Relaxed structures from a DFT study of Au vacancy in AuAl2 (Fm-3m)

They can include metastable forms and reference structures, such as a clean host or a free molecule. Learned potentials proposed many of the starting structures, and made any amorphous part.

A periodic cell (Al64Au31), relaxed in r2SCAN:
95
Lattice="0 12.0242 0 0 0 12.0242 12.0242 0 0" pbc="T T T"
Au 0 0.001 0
Au 3.032 2.981 0
Au 8.993 2.982 0
Au 0.001 6.013 0
Au 6.013 6.013 0
Au 3.032 9.044 0
Au 8.993 9.045 0
Al 4.576 1.437 1.437
Al 7.449 1.438 1.437
Al 4.576 10.588 1.437
Al 7.449 10.588 1.437
Al 1.5 1.506 1.506
Al 10.525 1.507 1.506
Al 1.511 4.502 1.496
Al 4.507 4.513 1.506
Al 7.518 4.513 1.506
Al 10.514 4.502 1.496
Al 1.511 7.524 1.497
Al 4.507 7.513 1.506
Al 7.518 7.513 1.506
Al 10.514 7.524 1.496
Al 1.5 10.519 1.506
Al 10.525 10.519 1.506
Au 3.031 0.001 2.981
Au 8.994 0.001 2.981
Au 0 3.007 3.006
Au 6.012 2.982 2.981
Au 3.006 6.013 3.006
Au 9.018 6.013 3.006
Au 0 9.019 3.006
Au 6.012 9.044 2.981
Al 1.511 1.497 4.501
Al 4.507 1.506 4.512
Al 7.518 1.506 4.512
Al 10.514 1.497 4.501
Al 1.503 4.51 4.509
Al 4.516 4.502 4.501
Al 7.509 4.502 4.501
Al 10.521 4.51 4.509
Al 1.503 7.516 4.509
Al 4.516 7.524 4.501
Al 7.509 7.524 4.501
Al 10.521 7.516 4.509
Al 1.511 10.528 4.501
Al 4.507 10.519 4.512
Al 7.518 10.519 4.512
Al 10.514 10.528 4.501
Au 0 0.001 6.012
Au 6.012 0.001 6.012
Au 3.007 3.007 6.012
Au 9.018 3.007 6.012
Au 0 6.013 6.012
Au 6.013 6.013 6.012
Au 3.006 9.019 6.012
Au 9.018 9.019 6.012
Al 1.511 1.497 7.523
Al 4.507 1.506 7.512
Al 7.518 1.506 7.512
Al 10.514 1.497 7.523
Al 1.504 4.51 7.515
Al 4.516 4.502 7.523
Al 7.509 4.502 7.523
Al 10.521 4.51 7.516
Al 1.503 7.516 7.515
Al 4.516 7.524 7.523
Al 7.509 7.524 7.523
Al 10.521 7.516 7.515
Al 1.511 10.528 7.523
Al 4.507 10.519 7.512
Al 7.518 10.519 7.512
Al 10.514 10.529 7.523
Au 3.031 0.001 9.043
Au 8.993 0.001 9.043
Au 0.001 3.007 9.018
Au 6.012 2.982 9.043
Au 3.007 6.013 9.018
Au 9.018 6.013 9.018
Au 0 9.019 9.018
Au 6.012 9.044 9.043
Al 1.5 1.506 10.519
Al 10.525 1.507 10.518
Al 1.511 4.502 10.528
Al 4.507 4.513 10.518
Al 7.518 4.513 10.518
Al 10.514 4.502 10.528
Al 1.511 7.524 10.528
Al 4.507 7.513 10.519
Al 7.518 7.513 10.519
Al 10.514 7.524 10.528
Al 1.5 10.519 10.518
Al 10.525 10.519 10.519
Al 4.576 1.438 10.587
Al 7.45 1.438 10.587
Al 4.576 10.588 10.587
Al 7.449 10.588 10.587

A periodic cell (Al64Au31), relaxed in r2SCAN:
95
Lattice="0 12.0242 0 0 0 12.0242 12.0242 0 0" pbc="T T T"
Al 6.113 0.101 0.08
Au 7.827 1.815 1.117
Al 10.476 4.464 1.433
Al 1.493 1.5 1.497
Al 10.414 1.54 1.455
Al 7.552 4.402 1.455
Al 1.505 4.516 1.498
Al 4.509 4.524 1.499
Al 1.505 7.517 1.494
Al 4.519 7.499 1.49
Al 7.512 7.505 1.497
Al 10.527 7.518 1.498
Al 1.487 10.532 1.49
Al 4.514 10.526 1.522
Al 10.536 10.521 1.499
Al 4.459 1.553 1.559
Al 7.565 10.471 1.559
Au 5.986 3.023 3.033
Au 11.989 3.008 2.963
Au 3.004 6.011 3.001
Au 9.02 5.977 2.963
Au -0.001 9.017 3.001
Au 6.006 9.006 3.011
Au 2.993 12.018 3.011
Au 9.035 11.998 3.033
Al 1.487 1.516 4.499
Al 4.505 1.495 4.522
Al 7.509 1.497 4.477
Al 10.526 1.5 4.504
Al 1.49 4.498 4.492
Al 4.498 4.517 4.518
Al 7.512 4.514 4.504
Al 10.522 4.51 4.505
Al 1.504 7.516 4.505
Al 4.502 7.512 4.511
Al 7.528 7.499 4.499
Al 10.51 7.502 4.492
Al 1.499 10.514 4.511
Al 4.502 10.514 4.519
Al 7.506 10.517 4.522
Al 10.529 10.511 4.518
Au 0.002 0 6.012
Au 3 3.008 6.013
Au 9.018 3.006 6.003
Au -0.001 6.011 6.005
Au 6.012 6.014 6.012
Au 3.002 9.015 6.014
Au 9.02 9.012 6.013
Au 6.008 12.02 6.015
Al 1.499 1.507 7.524
Al 4.519 1.515 7.517
Al 7.511 1.499 7.495
Al 10.526 1.501 7.502
Al 1.502 4.513 7.519
Al 4.517 4.502 7.526
Al 7.513 4.514 7.502
Al 10.526 4.514 7.506
Al 1.502 7.515 7.514
Al 4.512 7.52 7.517
Al 7.519 7.512 7.524
Al 10.525 7.514 7.519
Al 1.508 10.525 7.517
Al 4.505 10.517 7.513
Al 7.527 10.531 7.517
Al 10.514 10.53 7.527
Au 3.014 0.001 9.021
Au 9.017 0.033 9.045
Au 6.044 3.005 9.044
Au 12.007 3.016 9.03
Au 3.012 6.017 9.017
Au 9.028 5.995 9.03
Au 0.004 9.024 9.017
Au 6.013 9.027 9.021
Al 1.505 1.502 10.513
Al 4.498 1.513 10.502
Al 10.512 1.548 10.549
Al 1.509 4.519 10.509
Al 4.506 4.519 10.515
Al 7.559 4.5 10.549
Al 1.51 7.523 10.519
Al 4.522 7.506 10.527
Al 7.514 7.518 10.513
Al 10.531 7.521 10.509
Al 1.494 10.534 10.526
Al 4.534 10.546 10.528
Al 7.525 10.51 10.502
Al 10.531 10.519 10.515
Al 7.662 1.65 10.567
Al 10.454 4.442 10.584
Au 11.996 0.032 12.02
Au 3.005 3.009 12.016
Au 6.043 5.984 12.02
Au 12.013 6.001 12.011
Au 3.023 9.035 12.022
Au 9.021 9.017 12.016

A periodic cell (Al64Au31), relaxed in r2SCAN:
95
Lattice="0 12.0242 0 0 0 12.0242 12.0242 0 0" pbc="T T T"
Au 3.003 3.01 0.021
Au 6.008 6.015 0.021
Au 9.022 9.016 0.022
Au 0.003 12.02 0.021
Al 10.452 4.441 1.423
Al 4.578 10.59 1.424
Al 1.503 1.503 1.504
Al 4.588 1.533 1.501
Au 7.515 1.504 1.487
Al 10.441 1.474 1.5
Al 7.486 4.429 1.5
Al 1.488 4.513 1.507
Al 4.478 4.54 1.513
Al 1.503 7.515 1.478
Al 4.506 7.53 1.507
Al 7.515 7.515 1.504
Al 10.524 7.5 1.507
Al 1.518 10.518 1.507
Al 10.552 10.491 1.513
Al 7.545 10.6 1.501
Au 3.043 0.008 2.973
Au 11.986 2.999 2.973
Au 2.986 6.032 3.005
Au 9.01 5.975 2.973
Au 0.02 8.999 3.005
Au 6.019 9.056 2.973
Au 5.921 3.098 3.112
Au 9.109 11.933 3.112
Al 1.503 1.503 4.487
Al 4.488 1.501 4.532
Al 7.515 1.503 4.466
Al 10.542 1.506 4.532
Al 1.484 4.5 4.491
Al 7.518 4.53 4.532
Al 10.519 4.508 4.497
Al 4.458 4.56 4.546
Al 1.503 7.515 4.522
Al 4.518 7.535 4.491
Al 7.515 7.515 4.487
Al 10.512 7.496 4.491
Al 1.522 10.53 4.492
Al 4.511 10.523 4.497
Al 7.512 10.5 4.532
Al 10.572 10.471 4.546
Au 2.991 3.009 6.022
Au 9.021 3.009 6
Au 6.009 6.027 6.022
Au 12.021 6.01 6.004
Au 3.009 9.021 6.004
Au 9.021 9.004 6.022
Au 0.015 12.022 6.022
Au 6.009 12.022 6
Al 1.503 1.503 7.515
Al 4.516 1.493 7.511
Al 7.515 1.503 7.521
Al 10.514 1.514 7.511
Al 1.496 4.519 7.517
Al 4.494 4.524 7.505
Al 7.526 4.503 7.511
Al 10.525 4.514 7.505
Al 1.503 7.516 7.514
Al 4.5 7.523 7.518
Al 7.515 7.516 7.515
Al 10.53 7.508 7.517
Al 1.51 10.512 7.517
Al 4.504 10.517 7.505
Al 7.504 10.528 7.511
Al 10.536 10.507 7.505
Au 0.012 3.017 9.017
Au 6.006 3.012 9.005
Au 3.011 6.008 9.024
Au 9.028 6.025 9.017
Au 6.002 9.006 9.017
Au 12.019 9.023 9.024
Au 2.993 12.014 9.017
Au 9.024 12.019 9.006
Al 10.594 1.443 10.459
Al 1.503 1.503 10.54
Al 4.437 1.564 10.459
Al 1.508 4.511 10.526
Al 4.507 4.511 10.538
Al 10.486 4.474 10.525
Al 7.455 4.582 10.459
Al 1.503 7.515 10.524
Al 4.507 7.51 10.526
Al 7.515 7.516 10.54
Al 10.523 7.521 10.526
Al 7.575 10.449 10.459
Al 1.498 10.52 10.526
Al 10.523 10.52 10.538
Al 4.544 10.557 10.525
Al 6.237 0.225 11.808
Al 8.793 2.781 11.806
Au 12.004 5.992 12.017
Au 3.026 9.039 12.017

A periodic cell (Al64Au31), relaxed in r2SCAN:
95
Lattice="0 12.0242 0 0 0 12.0242 12.0242 0 0" pbc="T T T"
Au 2.993 3.009 0
Au 9.027 3.015 0.008
Au 6.003 6.019 0.003
Au 12.022 6.01 0.012
Au 3.024 9.036 0.013
Au 9.021 9.005 0
Au 0.006 12.016 0.003
Al 6.161 0.149 0.161
Al 1.484 1.496 1.507
Al 10.502 1.503 1.514
Al 1.501 4.515 1.512
Al 4.518 4.509 1.499
Al 7.515 4.49 1.514
Al 10.512 4.501 1.522
Al 1.509 7.522 1.513
Al 4.505 7.509 1.513
Al 7.508 7.496 1.507
Al 10.527 7.513 1.512
Al 1.497 10.517 1.513
Al 4.52 10.533 1.523
Al 10.521 10.531 1.499
Al 4.445 1.563 1.574
Al 7.575 10.457 1.574
Au 0.006 3.009 3.02
Au 6.009 3.016 3.027
Au 3.011 6.003 3.014
Au 9.021 6.019 3.02
Au 6.001 9.006 3.02
Au 12.015 9.024 3.014
Au 2.993 12.014 3.02
Au 9.028 12.021 3.027
Al 1.501 1.501 4.526
Al 4.518 1.488 4.52
Al 7.515 1.503 4.5
Al 10.513 1.512 4.512
Al 1.5 4.511 4.522
Al 4.499 4.524 4.535
Al 7.523 4.501 4.512
Al 10.53 4.519 4.53
Al 1.505 7.518 4.519
Al 4.502 7.516 4.526
Al 7.513 7.513 4.526
Al 10.523 7.513 4.522
Al 1.504 10.515 4.526
Al 4.499 10.512 4.534
Al 7.5 10.531 4.52
Al 10.535 10.512 4.535
Au 12.022 0.002 6.021
Au 3.011 3.003 6.014
Au 9.021 3.009 6.03
Au 0.003 6.015 6.026
Au 6.013 6.01 6.021
Au 3.004 9.017 6.03
Au 9.015 9.024 6.014
Au 6.004 12.016 6.029
Al 1.509 1.503 7.533
Al 4.505 1.502 7.52
Al 7.508 1.496 7.507
Al 10.527 1.501 7.524
Al 1.505 4.508 7.529
Al 4.502 4.515 7.527
Al 7.512 4.515 7.524
Al 10.523 4.511 7.524
Al 1.503 7.515 7.526
Al 4.513 7.522 7.533
Al 7.514 7.521 7.533
Al 10.519 7.517 7.529
Al 1.51 10.525 7.533
Al 4.504 10.517 7.534
Al 7.514 10.517 7.52
Al 10.527 10.515 7.527
Au 3.023 0.002 9.047
Au 6.001 3.01 9.017
Au 12.014 3.003 9.035
Au 3.004 6.019 9.027
Au 9.015 6.003 9.035
Au 0.007 9.017 9.027
Au 6.014 9.036 9.047
Au 9.021 12.013 9.017
Al 1.496 1.502 10.528
Al 4.52 1.512 10.544
Al 10.52 1.487 10.542
Al 7.575 1.563 10.468
Al 1.503 4.515 10.525
Al 4.499 4.523 10.522
Al 7.499 4.508 10.542
Al 10.535 4.523 10.523
Al 1.51 7.522 10.536
Al 4.504 7.523 10.527
Al 7.514 7.509 10.528
Al 10.527 7.516 10.525
Al 1.511 10.517 10.527
Al 7.523 10.533 10.544
Al 10.535 10.511 10.522
Al 4.555 10.568 10.578
